Relaxed point defects in NaC2N3 (P21/c)

Each is one defect in a periodic cell, named by the atoms that it adds and removes. Nearby atoms may have rearranged, and its site needn't be the most stable one. Unless it was free, the lattice is the bulk crystal's, which may come from another functional.

O in place of one N atom (C72N107Na36O, charge +1), loosely relaxed in r2SCAN:
216
Lattice="10.6016 0 0.0524 1.7162 0 -10.8919 0 23.2315 0" pbc="T T T"
Na 6.351 5.985 -10.765
N 3.273 14.947 -10.843
N 6.807 14.928 -10.817
N 10.332 14.943 -10.809
Na 9.835 5.97 -10.687
Na 2.788 6.235 -10.571
C 3.247 9.513 -10.572
C 6.774 9.443 -10.526
C 10.313 9.449 -10.482
N 2.769 10.509 -10.16
N 6.302 10.443 -10.113
N 9.834 10.449 -10.083
Na 2.477 20.599 -10.111
Na 6.009 20.573 -10.103
Na 9.542 20.607 -10.063
N 2.889 1.882 -10.002
N 6.474 1.834 -9.904
N 9.96 1.849 -9.826
C 2.516 0.691 -9.63
C 6.081 0.648 -9.54
C 9.578 0.659 -9.47
C 6.414 15.047 -9.523
C 2.881 15.058 -9.548
C 9.944 15.058 -9.512
N 3.703 3.938 -9.432
N 7.267 3.904 -9.357
N 2.17 22.835 -9.351
N 10.772 3.911 -9.291
Na 4.646 11.934 -9.28
Na 8.146 11.913 -9.258
Na 11.694 11.962 -9.253
N 5.707 22.796 -9.278
N 2.305 16.238 -9.226
N 5.843 16.229 -9.2
N 9.371 16.238 -9.189
N 9.228 22.798 -9.215
N 4.25 19.228 -9.108
N 7.784 19.233 -9.094
N 11.321 19.242 -9.071
C 3.187 2.76 -9.009
C 6.757 2.729 -8.923
N 4.622 5.953 -8.871
C 10.259 2.74 -8.849
N 8.149 5.941 -8.828
N 11.659 5.95 -8.78
N 3.106 14.046 -8.678
N 6.635 14.036 -8.65
N 10.172 14.049 -8.641
C 4.028 4.795 -8.447
C 7.565 4.784 -8.387
C 11.084 4.792 -8.328
C 4.62 18.41 -8.343
C 8.151 18.414 -8.328
C 11.686 18.418 -8.31
C 1.423 6.825 -7.955
C 4.978 6.803 -7.961
C 8.502 6.812 -7.94
C 2.023 16.396 -7.914
C 5.56 16.39 -7.889
C 9.089 16.396 -7.877
N 2.968 2.435 -7.714
N 6.522 2.422 -7.627
N 10.039 2.438 -7.548
N 1.418 17.538 -7.474
N 4.957 17.535 -7.451
C 6.395 14.345 -7.352
C 2.864 14.351 -7.379
N 8.486 17.538 -7.437
C 9.926 14.354 -7.343
N 1.835 7.647 -7.214
N 5.36 7.6 -7.181
N 8.89 7.623 -7.175
Na 1.6 0.167 -7.053
N 3.775 4.611 -7.134
N 7.305 4.617 -7.073
Na 5.137 0.184 -6.994
N 10.842 4.633 -7.01
N 3.987 11.219 -7.043
N 7.518 11.21 -7.002
N 11.045 11.222 -7.019
Na 8.669 0.215 -6.933
N 2.33 15.512 -6.947
N 5.864 15.508 -6.92
N 9.393 15.513 -6.909
C 3.211 3.418 -6.821
C 3.589 12.292 -6.766
C 6.747 3.424 -6.75
C 10.284 3.443 -6.678
C 7.118 12.285 -6.733
C 10.647 12.294 -6.735
N 3.166 13.46 -6.4
N 6.695 13.454 -6.371
N 10.225 13.46 -6.364
Na 3.62 9.041 -6.268
Na 7.116 9.014 -6.272
Na 10.669 9.048 -6.262
N 3.422 22.01 -6.201
N 6.966 22.032 -6.151
N 10.493 22.011 -6.147
C 2.939 21.015 -5.784
C 6.48 21.034 -5.746
C 10.005 21.015 -5.739
N 2.854 3.288 -5.519
N 6.378 3.304 -5.451
Na 2.126 5.704 -5.47
Na 3.268 17.545 -5.532
Na 10.329 17.543 -5.499
Na 6.797 17.561 -5.512
N 9.927 3.323 -5.371
Na 8.927 5.672 -5.39
N 2.411 19.906 -5.401
N 5.949 19.925 -5.371
N 9.474 19.906 -5.361
Na 5.512 5.647 -5.314
C 2.342 2.168 -5.133
C 5.867 2.183 -5.066
C 9.411 2.198 -4.995
N 1.875 1.174 -4.702
Na 1.623 14.269 -4.685
N 5.403 1.182 -4.648
N 8.946 1.194 -4.589
Na 5.151 14.231 -4.638
Na 8.682 14.228 -4.63
N 2.074 9.749 -4.531
N 5.636 9.726 -4.484
N 9.195 9.705 -4.438
C 1.689 10.937 -4.171
C 5.242 10.911 -4.123
C 8.79 10.894 -4.094
C 2.022 19.788 -4.105
C 5.561 19.806 -4.074
C 9.088 19.782 -4.065
N 2.872 7.689 -3.956
N 9.986 7.638 -3.862
N 6.447 7.672 -3.914
N 1.329 12.025 -3.906
N 4.879 11.998 -3.859
N 8.422 11.981 -3.843
N 1.451 18.605 -3.784
N 4.99 18.624 -3.753
Na 3.726 22.932 -3.85
Na 10.814 22.917 -3.808
Na 7.25 22.958 -3.797
N 3.401 15.618 -3.658
N 8.514 18.601 -3.743
N 6.929 15.587 -3.64
N 10.459 15.594 -3.631
C 5.928 8.849 -3.493
C 2.373 8.877 -3.539
N 3.767 5.67 -3.396
N 7.367 5.661 -3.36
C 9.465 8.834 -3.449
N 10.864 5.619 -3.297
N 2.246 20.795 -3.229
N 5.787 20.815 -3.199
N 9.319 20.788 -3.189
C 3.185 6.834 -2.968
C 6.762 6.815 -2.929
C 10.273 6.818 -2.867
C 3.771 16.439 -2.895
C 7.295 16.413 -2.881
C 10.829 16.418 -2.871
C 0.538 4.635 -2.691
C 4.119 4.809 -2.496
C 7.744 4.806 -2.47
C 1.168 18.441 -2.473
C 8.233 18.437 -2.432
C 4.709 18.461 -2.442
O 0.874 3.644 -2.165
N 9.229 9.149 -2.156
N 2.163 9.212 -2.244
N 5.7 9.171 -2.197
N 0.563 17.297 -2.036
N 4.107 17.315 -2.004
N 7.629 17.294 -1.994
C 2.005 20.486 -1.932
C 5.545 20.507 -1.902
C 9.071 20.479 -1.894
N 4.489 3.999 -1.722
N 8.17 4.002 -1.715
N 2.928 7.018 -1.654
N 3.128 0.384 -1.587
N 10.196 0.376 -1.562
N 6.508 6.992 -1.616
N 10.054 6.981 -1.564
Na 4.279 11.423 -1.577
Na 7.816 11.433 -1.557
Na 0.773 11.497 -1.605
N 6.659 0.421 -1.52
N 1.473 19.323 -1.504
N 5.013 19.343 -1.472
N 8.538 19.319 -1.462
C 2.393 8.228 -1.35
C 5.937 8.185 -1.306
C 9.472 8.181 -1.25
C 2.728 22.542 -1.313
C 9.794 22.536 -1.282
C 6.264 22.571 -1.269
N 2.304 21.375 -0.95
N 5.844 21.396 -0.92
N 9.37 21.371 -0.912
N 2.598 12.863 -0.761
Na 2.942 2.509 -0.661
Na 9.751 2.476 -0.678
Na 6.331 2.625 -0.728
N 6.11 12.83 -0.728
N 9.633 12.85 -0.733
C 2.099 13.847 -0.338
C 5.622 13.822 -0.311
C 9.145 13.839 -0.308
Na 2.418 17.31 -0.087
Na 5.954 17.284 -0.072
Na 9.486 17.304 -0.055
N 5.575 8.321 -0.007
N 9.125 8.325 0.043
N 2.046 8.388 -0.048

O in place of one N atom (C72N107Na36O, charge -1), loosely relaxed in r2SCAN:
216
Lattice="10.6016 0 0.0524 1.7162 0 -10.8919 0 23.2315 0" pbc="T T T"
Na 6.379 5.934 -10.785
Na 2.725 5.956 -10.826
N 3.226 14.904 -10.847
N 6.75 14.927 -10.819
N 10.295 14.915 -10.792
Na 9.973 5.923 -10.718
N 10.623 8.395 -10.739
C 3.147 9.404 -10.521
C 6.664 9.444 -10.504
C 10.125 9.517 -10.383
Na 2.486 20.622 -10.169
N 2.985 1.892 -10.106
N 2.646 10.391 -10.102
N 6.178 10.438 -10.09
Na 6.012 20.621 -10.113
Na 9.559 20.647 -10.101
N 9.662 10.534 -9.993
N 6.586 1.827 -9.898
N 10.114 1.875 -9.92
C 2.59 0.711 -9.744
C 6.143 0.661 -9.565
C 9.696 0.701 -9.572
C 2.852 15.037 -9.55
N 3.834 3.925 -9.49
C 9.922 15.047 -9.494
C 6.382 15.054 -9.52
N 2.224 22.861 -9.457
N 7.384 3.886 -9.33
N 10.914 3.925 -9.322
Na 4.443 11.803 -9.278
N 5.729 22.815 -9.323
N 9.303 22.852 -9.311
Na 11.559 11.813 -9.195
Na 7.954 11.891 -9.235
N 2.287 16.229 -9.24
N 5.812 16.242 -9.207
N 9.349 16.236 -9.188
C 3.319 2.745 -9.098
N 4.25 19.24 -9.148
N 7.798 19.248 -9.131
N 11.335 19.25 -9.117
C 6.867 2.713 -8.911
C 10.396 2.752 -8.919
N 4.762 5.924 -8.874
N 8.273 5.913 -8.769
N 11.798 5.941 -8.76
N 3.081 14.04 -8.666
N 6.62 14.058 -8.637
N 10.159 14.053 -8.609
C 4.178 4.754 -8.484
C 4.611 18.43 -8.37
C 8.155 18.434 -8.354
C 7.679 4.759 -8.348
C 11.22 4.792 -8.332
C 11.691 18.429 -8.348
C 5.079 6.777 -7.956
C 1.521 6.855 -7.952
C 8.601 6.775 -7.861
C 2.014 16.403 -7.93
C 5.544 16.413 -7.895
C 9.081 16.41 -7.877
N 3.11 2.374 -7.811
N 6.629 2.386 -7.616
N 10.147 2.413 -7.627
N 1.415 17.557 -7.503
N 4.943 17.565 -7.467
N 8.482 17.566 -7.453
C 2.84 14.359 -7.371
N 1.874 7.75 -7.274
C 6.378 14.372 -7.341
C 9.911 14.37 -7.315
Na 1.566 0.205 -7.199
N 3.967 4.516 -7.172
N 5.424 7.59 -7.173
Na 5.091 0.254 -7.07
Na 8.63 0.286 -7.058
N 8.957 7.587 -7.082
N 7.398 4.58 -7.038
N 10.947 4.592 -7.023
N 3.911 11.209 -6.983
N 2.316 15.533 -6.951
C 3.391 3.332 -6.899
N 7.427 11.212 -6.938
N 10.964 11.208 -6.898
N 5.851 15.544 -6.918
N 9.384 15.543 -6.897
C 6.843 3.389 -6.731
C 10.377 3.405 -6.737
C 3.535 12.294 -6.73
C 7.062 12.303 -6.693
C 10.593 12.299 -6.663
N 3.128 13.479 -6.382
N 6.666 13.492 -6.352
N 10.193 13.489 -6.325
N 3.427 21.959 -6.309
Na 3.642 8.938 -6.167
N 6.961 22.016 -6.219
N 10.481 22.014 -6.236
Na 7.2 8.958 -6.116
Na 10.746 8.94 -6.042
C 2.935 20.987 -5.854
C 6.475 21.031 -5.789
C 9.999 21.032 -5.794
N 3.07 3.127 -5.593
Na 3.258 17.534 -5.55
Na 6.811 17.576 -5.53
Na 10.329 17.573 -5.519
N 6.458 3.248 -5.435
N 10.011 3.264 -5.434
N 2.398 19.89 -5.439
N 5.944 19.922 -5.397
N 9.472 19.926 -5.392
Na 5.468 5.621 -5.335
C 2.503 2.027 -5.248
C 5.942 2.127 -5.077
C 9.477 2.156 -5.066
Na 9.167 5.694 -5.14
N 1.974 1.05 -4.844
N 5.466 1.117 -4.688
N 8.98 1.157 -4.675
Na 1.645 4.808 -4.707
Na 1.6 14.239 -4.635
Na 5.144 14.249 -4.619
Na 8.677 14.21 -4.566
N 2.108 9.828 -4.447
N 5.624 9.82 -4.44
N 9.169 9.751 -4.34
C 1.679 10.991 -4.079
C 5.207 10.992 -4.086
C 2.027 19.789 -4.138
C 5.561 19.806 -4.101
C 9.096 19.821 -4.094
C 8.757 10.933 -4.016
N 2.958 7.783 -3.915
N 6.429 7.761 -3.887
Na 3.778 22.908 -3.897
Na 10.826 23.012 -3.85
N 8.363 12.02 -3.781
N 1.277 12.064 -3.802
N 4.812 12.07 -3.82
N 1.445 18.612 -3.805
N 4.989 18.622 -3.777
N 8.526 18.638 -3.76
Na 7.303 22.972 -3.834
N 9.925 7.692 -3.697
N 3.386 15.637 -3.676
N 6.93 15.643 -3.637
N 10.45 15.624 -3.629
C 2.401 8.924 -3.472
C 5.906 8.924 -3.457
N 3.815 5.723 -3.402
N 7.284 5.711 -3.362
C 9.431 8.874 -3.319
N 2.276 20.796 -3.271
N 5.79 20.813 -3.227
N 9.326 20.835 -3.23
N 10.776 5.648 -3.077
C 3.228 6.88 -2.961
C 6.707 6.865 -2.923
C 3.766 16.45 -2.91
C 10.83 16.443 -2.87
C 7.312 16.463 -2.879
C 10.198 6.793 -2.698
O 1.171 3.731 -2.636
C 7.603 4.828 -2.472
C 4.148 4.851 -2.507
C 1.18 18.46 -2.49
C 4.717 18.463 -2.464
C 8.259 18.486 -2.445
N 2.125 9.212 -2.177
N 5.655 9.231 -2.161
C 0.544 4.739 -2.126
N 9.181 9.248 -2.034
N 0.579 17.318 -2.037
N 4.113 17.319 -2.019
N 7.662 17.339 -1.993
C 2.035 20.503 -1.97
C 5.554 20.507 -1.928
C 9.091 20.541 -1.927
N 3.121 0.416 -1.654
N 4.516 4.024 -1.749
N 7.96 3.999 -1.714
N 6.636 0.419 -1.583
N 10.155 0.469 -1.599
N 2.953 7.029 -1.645
N 6.416 7.026 -1.612
Na 0.587 11.277 -1.579
Na 4.169 11.336 -1.582
Na 7.71 11.345 -1.513
N 1.496 19.345 -1.53
N 5.027 19.34 -1.495
N 8.566 19.374 -1.487
N 9.849 7.04 -1.402
C 2.746 22.57 -1.368
C 2.366 8.197 -1.313
C 5.865 8.215 -1.29
C 6.258 22.57 -1.312
C 9.785 22.617 -1.327
Na 2.579 2.69 -1.142
C 9.334 8.243 -1.135
N 2.339 21.395 -0.995
N 9.384 21.437 -0.955
Na 9.913 2.803 -0.872
N 5.852 21.392 -0.947
Na 6.276 2.625 -0.773
N 2.485 12.776 -0.741
N 6.014 12.813 -0.742
N 9.58 12.799 -0.684
C 2.02 13.78 -0.331
C 5.547 13.81 -0.317
C 9.103 13.797 -0.274
Na 2.395 17.259 -0.106
Na 5.934 17.269 -0.082
Na 9.466 17.262 -0.071
N 1.977 8.307 -0.014
N 5.474 8.336 0.005

O in place of one N atom (C72N107Na36O, atomic moments summing to 0.6 μB), loosely relaxed in r2SCAN:
216
Lattice="10.6016 0 0.0524 1.7162 0 -10.8919 0 23.2315 0" pbc="T T T"
Na 6.361 5.975 -10.765
N 10.748 8.369 -10.83
N 3.272 14.932 -10.849
N 6.802 14.933 -10.826
N 10.337 14.935 -10.811
Na 9.911 5.97 -10.728
Na 2.787 6.103 -10.706
C 3.214 9.476 -10.555
C 6.742 9.458 -10.531
C 10.239 9.495 -10.475
N 2.725 10.47 -10.143
N 6.264 10.457 -10.121
N 9.774 10.507 -10.083
Na 2.484 20.61 -10.098
Na 6.016 20.612 -10.082
Na 9.548 20.613 -10.064
N 2.9 1.87 -9.999
N 6.454 1.85 -9.915
N 10.011 1.852 -9.903
C 2.513 0.686 -9.63
C 6.052 0.669 -9.56
C 2.889 15.047 -9.553
C 9.604 0.674 -9.546
C 6.422 15.047 -9.529
C 9.956 15.051 -9.513
N 3.72 3.925 -9.432
N 7.279 3.901 -9.36
N 10.821 3.907 -9.34
Na 4.575 11.882 -9.29
Na 8.091 11.906 -9.263
Na 11.63 11.899 -9.251
N 2.154 22.833 -9.35
N 5.677 22.816 -9.296
N 9.227 22.823 -9.277
N 2.317 16.229 -9.227
N 5.85 16.23 -9.207
N 9.382 16.234 -9.192
N 4.265 19.226 -9.112
N 7.797 19.233 -9.097
N 11.334 19.235 -9.075
C 3.206 2.75 -9.009
C 6.751 2.735 -8.929
C 10.297 2.738 -8.914
N 4.646 5.94 -8.876
N 8.191 5.92 -8.815
N 11.716 5.929 -8.786
N 3.118 14.041 -8.677
N 6.653 14.039 -8.656
N 10.188 14.046 -8.639
C 4.05 4.785 -8.45
C 7.587 4.771 -8.383
C 11.122 4.775 -8.358
C 4.636 18.408 -8.346
C 8.167 18.414 -8.333
C 11.702 18.413 -8.312
C 5 6.796 -7.973
C 1.464 6.789 -7.938
C 8.542 6.78 -7.914
C 2.04 16.392 -7.915
C 5.576 16.388 -7.894
C 9.107 16.394 -7.88
N 2.979 2.425 -7.713
N 6.51 2.416 -7.635
N 10.048 2.416 -7.621
N 1.437 17.536 -7.475
N 4.975 17.534 -7.454
C 2.877 14.345 -7.379
C 6.41 14.345 -7.358
N 8.505 17.54 -7.441
C 9.943 14.351 -7.341
N 1.851 7.604 -7.178
N 5.383 7.603 -7.201
Na 1.57 0.213 -7.069
N 3.805 4.596 -7.136
N 7.318 4.604 -7.07
N 8.925 7.584 -7.14
Na 5.093 0.216 -7.028
Na 8.63 0.219 -7.009
N 10.853 4.602 -7.046
N 3.959 11.197 -7.028
N 7.491 11.193 -6.998
N 11.024 11.201 -6.987
N 2.346 15.509 -6.948
N 5.88 15.509 -6.923
N 9.412 15.514 -6.91
C 3.227 3.415 -6.825
C 6.748 3.418 -6.758
C 3.579 12.278 -6.76
C 10.28 3.416 -6.74
C 7.11 12.276 -6.735
C 10.643 12.282 -6.72
N 3.171 13.455 -6.398
N 6.704 13.454 -6.377
N 10.234 13.46 -6.36
Na 3.63 8.991 -6.226
Na 7.16 8.978 -6.219
Na 10.711 8.988 -6.189
N 3.405 22.01 -6.22
N 6.941 22.029 -6.185
N 10.475 22.018 -6.174
C 2.927 21.018 -5.794
C 6.465 21.033 -5.766
C 9.996 21.024 -5.753
N 2.864 3.279 -5.522
N 6.374 3.291 -5.459
Na 10.34 17.549 -5.502
Na 3.282 17.559 -5.539
Na 6.822 17.569 -5.519
N 9.903 3.288 -5.443
N 2.404 19.907 -5.405
N 5.943 19.921 -5.382
N 9.473 19.912 -5.369
Na 5.493 5.651 -5.333
Na 1.881 5.563 -5.229
Na 9.038 5.642 -5.249
C 2.341 2.165 -5.144
C 5.856 2.175 -5.081
C 9.387 2.173 -5.06
N 1.866 1.166 -4.731
N 5.385 1.173 -4.669
Na 1.63 14.246 -4.677
Na 5.153 14.236 -4.651
N 8.916 1.172 -4.646
Na 8.699 14.195 -4.606
N 2.097 9.781 -4.5
N 5.64 9.765 -4.476
N 9.217 9.695 -4.419
C 5.24 10.947 -4.122
C 8.801 10.88 -4.091
C 1.696 10.962 -4.143
C 2.025 19.789 -4.107
C 5.564 19.801 -4.084
C 9.094 19.791 -4.071
N 2.911 7.725 -3.936
N 6.449 7.707 -3.909
N 1.322 12.045 -3.876
N 4.866 12.031 -3.857
N 8.415 11.966 -3.851
Na 3.688 22.967 -3.867
N 10.019 7.643 -3.795
N 1.453 18.604 -3.786
N 4.994 18.617 -3.762
Na 7.23 22.974 -3.818
Na 10.765 22.989 -3.825
N 3.407 15.618 -3.676
N 6.945 15.595 -3.652
N 8.523 18.606 -3.749
N 10.469 15.598 -3.635
C 2.396 8.899 -3.513
C 5.93 8.881 -3.488
N 3.806 5.697 -3.392
N 7.337 5.678 -3.36
C 9.486 8.826 -3.41
N 10.861 5.605 -3.166
N 2.257 20.791 -3.23
N 5.791 20.805 -3.207
N 9.325 20.793 -3.193
C 3.221 6.856 -2.96
C 6.746 6.833 -2.932
C 3.778 16.433 -2.907
C 7.312 16.417 -2.889
C 10.841 16.418 -2.872
C 10.275 6.789 -2.786
C 4.141 4.826 -2.497
C 7.676 4.807 -2.466
C 1.18 18.44 -2.473
C 8.249 18.442 -2.436
C 4.718 18.451 -2.45
O 1.043 3.641 -2.226
C 0.615 4.795 -2.236
N 2.161 9.222 -2.219
N 5.696 9.205 -2.193
N 9.223 9.193 -2.132
N 0.579 17.294 -2.035
N 4.117 17.304 -2.013
N 7.648 17.295 -2
C 2.016 20.484 -1.932
C 5.551 20.5 -1.908
C 9.082 20.486 -1.896
N 4.503 4.005 -1.73
N 8.051 3.986 -1.706
N 3.107 0.392 -1.594
N 6.626 0.419 -1.552
N 10.164 0.4 -1.556
N 2.962 7.035 -1.646
N 6.478 7.01 -1.62
Na 0.724 11.41 -1.6
Na 4.256 11.404 -1.587
Na 7.787 11.405 -1.567
N 9.966 7.003 -1.489
N 1.487 19.319 -1.503
N 5.023 19.332 -1.481
N 8.554 19.321 -1.465
C 2.399 8.226 -1.336
C 5.919 8.204 -1.311
C 2.723 22.546 -1.317
C 6.249 22.568 -1.286
C 9.783 22.552 -1.282
C 9.423 8.21 -1.227
N 2.311 21.373 -0.95
Na 2.744 2.591 -0.858
N 5.843 21.389 -0.927
N 9.375 21.378 -0.915
Na 9.844 2.612 -0.783
N 2.568 12.833 -0.768
N 6.094 12.837 -0.759
Na 6.285 2.623 -0.747
N 9.63 12.839 -0.74
C 2.084 13.823 -0.345
C 5.612 13.825 -0.328
C 9.147 13.828 -0.311
Na 2.433 17.28 -0.093
Na 5.968 17.279 -0.076
Na 9.502 17.283 -0.058
N 5.545 8.341 -0.013
N 2.029 8.365 -0.036
